Relaxed structures from a DFT study of these cases:
- a (110) superlattice of perovskite SrTiO3 and BaTiO3; 3 and 1 cation planes in turn, stress-free
- perovskite BaTiO3; stress-free

They can include metastable forms, forms that only their symmetry keeps from distorting, and reference structures, such as a clean host or a free molecule. Many lattices were held, and may come from another functional. Learned potentials proposed many of the starting structures, and made any amorphous part.

A crystal, started in the perovskite structure (BaSr3Ti4O12), relaxed in PBEsol with the lattice free:
{"group": "Pm", "cell": {"a": 3.911, "b": 11.076, "c": 5.552, "beta": 90.09}, "sites": [["Ba", "1b", 0.9948, 0.5, 0.5058], ["O", "1a", 0.002, 0, 0.9949], ["O", "1b", 0.001, 0.5, 0.9974], ["O", "2c", 0.0016, 0.2449, 0.4943], ["O", "2c", 0.5005, 0.3729, 0.2425], ["O", "2c", 0.5006, 0.3713, 0.7499], ["O", "2c", 0.5024, 0.1246, 0.2446], ["O", "2c", 0.5024, 0.1233, 0.7449], ["Sr", "1a", 0.9907, 0, 0.5112], ["Sr", "2c", 0.9912, 0.2491, 0.0113], ["Ti", "1a", 0.4881, 0, 0.0135], ["Ti", "1b", 0.4903, 0.5, 0.0127], ["Ti", "2c", 0.4893, 0.247, 0.5139]]}

A crystal, started in the perovskite structure (BaSr3Ti4O12), relaxed in r2SCAN+rVV10 with the lattice free:
{"group": "Pm", "cell": {"a": 3.917, "b": 11.096, "c": 5.561, "beta": 90.06}, "sites": [["Ba", "1b", 0.9955, 0.5, 0.5052], ["O", "1a", 0.0012, 0, 0.9961], ["O", "1b", 0.0002, 0.5, 0.998], ["O", "2c", 0.0008, 0.2446, 0.4955], ["O", "2c", 0.4994, 0.3729, 0.2424], ["O", "2c", 0.4995, 0.3708, 0.7506], ["O", "2c", 0.5009, 0.1242, 0.2455], ["O", "2c", 0.5009, 0.1235, 0.7457], ["Sr", "1a", 0.9928, 0, 0.5092], ["Sr", "2c", 0.9932, 0.249, 0.0095], ["Ti", "1a", 0.4899, 0, 0.0128], ["Ti", "1b", 0.492, 0.5, 0.0123], ["Ti", "2c", 0.4911, 0.2467, 0.5132]]}

A crystal, started in the perovskite structure (BaSr3Ti4O12), relaxed in LDA with the lattice free:
{"group": "Pm", "cell": {"a": 5.492, "b": 10.961, "c": 7.751, "beta": 90.02}, "sites": [["Ba", "1a", 0.5033, 0, 0.498], ["Ba", "1a", 0.5035, 0, 0.998], ["O", "1a", 0.007, 0, 0.4995], ["O", "1a", 0.9931, 0, 0.9995], ["O", "1b", 0.0204, 0.5, 0.4999], ["O", "1b", 0.9784, 0.5, 0.9998], ["O", "2c", 0.2458, 0.1278, 0.7542], ["O", "2c", 0.2461, 0.1278, 0.2449], ["O", "2c", 0.2487, 0.3757, 0.24], ["O", "2c", 0.2488, 0.3757, 0.7602], ["O", "2c", 0.4831, 0.2554, 0.4997], ["O", "2c", 0.5148, 0.2554, 0.9997], ["O", "2c", 0.7493, 0.3764, 0.2602], ["O", "2c", 0.7493, 0.3765, 0.7401], ["O", "2c", 0.7532, 0.1283, 0.7448], ["O", "2c", 0.7536, 0.1283, 0.2543], ["Sr", "1b", 0.5047, 0.5, 0.9966], ["Sr", "1b", 0.5057, 0.5, 0.4967], ["Sr", "2c", 0.005, 0.2509, 0.997], ["Sr", "2c", 0.0058, 0.2511, 0.4969], ["Ti", "1a", 0.0064, 0, 0.247], ["Ti", "1a", 0.0065, 0, 0.747], ["Ti", "1b", 0.0064, 0.5, 0.2455], ["Ti", "1b", 0.007, 0.5, 0.746], ["Ti", "2c", 0.5067, 0.2531, 0.7462], ["Ti", "2c", 0.507, 0.2531, 0.2466]]}
